Relaxed structures: Im-3m W(110) on Im-3m Na(110)

9 cells of W(110) on 5 of Na(110), with [3-31] along [1-13]; the film is strained by +1.4% and −3.9% in the plane and +1.1% along its normal. The learned potential PET-MAD placed the film on the substrate, for up to three pairs of terminations. DFT then relaxed up to 6 Å on each side of the interface, with the rest of the substrate held and the rest of the film rigid, and the same atoms of each slab alone.

The interface (Na20W54), relaxed in r2SCAN+rVV10:
74
Lattice="1.2076 6.8314 0 -8.4534 3.4157 0 0 0 36" pbc="T T F"
Na -2.414 1.706 6.538
Na -7.245 5.122 6.538
Na -3.622 5.122 6.538
Na 0.001 5.122 6.538
Na -4.829 8.538 6.538
Na -4.829 3.41 9.493
Na -1.207 3.41 9.493
Na -6.037 6.826 9.493
Na -2.414 6.826 9.493
Na -7.245 10.242 9.493
Na -2.404 1.697 12.382
Na -7.24 5.108 12.395
Na -3.616 5.122 12.394
Na 0.004 5.106 12.384
Na -4.818 8.537 12.396
Na -1.204 3.383 15.441
Na -4.688 3.372 15.465
Na -2.363 6.839 15.481
Na 1.188 6.775 15.469
Na -6.083 6.874 15.454
W -2.464 2.49 18.282
W -0.171 4.041 18.306
W -8.097 4.802 18.296
W -2.998 5.147 18.274
W -0.71 6.68 18.295
W -3.55 7.82 18.299
W -6.339 8.953 18.305
W -5.296 3.643 18.362
W -5.801 6.289 18.362
W -1.051 1.936 20.515
W -3.865 3.071 20.522
W -6.691 4.209 20.538
W -1.591 4.592 20.512
W -4.402 5.732 20.534
W 0.693 6.115 20.517
W -7.227 6.872 20.529
W -2.125 7.246 20.509
W -4.943 8.386 20.535
W -2.46 2.503 22.78
W -5.278 3.643 22.785
W -0.18 4.024 22.781
W -8.098 4.783 22.784
W -2.994 5.16 22.782
W -5.814 6.3 22.786
W -0.716 6.679 22.779
W -3.532 7.817 22.783
W -6.353 8.956 22.785
W -1.051 1.935 25.04
W -3.869 3.074 25.04
W -6.686 4.212 25.04
W -1.587 4.592 25.04
W -4.405 5.73 25.04
W 0.694 6.11 25.04
W -7.223 6.869 25.04
W -2.124 7.248 25.04
W -4.942 8.387 25.04
W -2.458 2.503 27.289
W -5.275 3.641 27.289
W -0.176 4.021 27.289
W -8.093 4.78 27.289
W -2.994 5.159 27.289
W -5.812 6.298 27.289
W -0.713 6.678 27.289
W -3.531 7.816 27.289
W -6.349 8.955 27.289
W -1.045 1.932 29.474
W -3.863 3.07 29.474
W -6.681 4.209 29.474
W -1.582 4.588 29.474
W -4.4 5.727 29.474
W 0.699 6.106 29.474
W -7.218 6.866 29.474
W -2.119 7.245 29.474
W -4.937 8.384 29.474

The strained slab of Im-3m W(110) alone (W54), relaxed in r2SCAN+rVV10:
54
Lattice="1.2076 6.8314 0 -8.4534 3.4157 0 0 0 25.6" pbc="T T F"
W -2.457 2.504 7.222
W -5.275 3.643 7.222
W -0.176 4.022 7.222
W -8.093 4.781 7.222
W -2.994 5.16 7.222
W -5.812 6.299 7.222
W -0.713 6.679 7.222
W -3.531 7.817 7.222
W -6.348 8.956 7.222
W -1.05 1.935 9.41
W -3.868 3.074 9.41
W -6.686 4.212 9.41
W -1.587 4.592 9.41
W -4.404 5.73 9.41
W 0.694 6.11 9.41
W -7.222 6.869 9.41
W -2.123 7.248 9.41
W -4.941 8.387 9.41
W -2.459 2.505 11.675
W -5.277 3.643 11.675
W -0.178 4.023 11.675
W -8.095 4.782 11.675
W -2.996 5.161 11.675
W -5.814 6.3 11.675
W -0.715 6.679 11.675
W -3.533 7.818 11.675
W -6.351 8.956 11.675
W -1.051 1.935 13.933
W -3.869 3.074 13.933
W -6.687 4.213 13.933
W -1.588 4.592 13.933
W -4.405 5.731 13.933
W 0.693 6.11 13.933
W -7.223 6.869 13.933
W -2.124 7.249 13.933
W -4.942 8.387 13.933
W -2.458 2.503 16.181
W -5.276 3.642 16.181
W -0.177 4.021 16.181
W -8.093 4.78 16.181
W -2.994 5.16 16.181
W -5.812 6.298 16.181
W -0.714 6.678 16.181
W -3.531 7.816 16.181
W -6.349 8.955 16.181
W -1.046 1.932 18.366
W -3.863 3.071 18.366
W -6.681 4.209 18.366
W -1.582 4.589 18.366
W -4.4 5.727 18.366
W 0.699 6.107 18.366
W -7.218 6.866 18.366
W -2.119 7.245 18.366
W -4.937 8.384 18.366
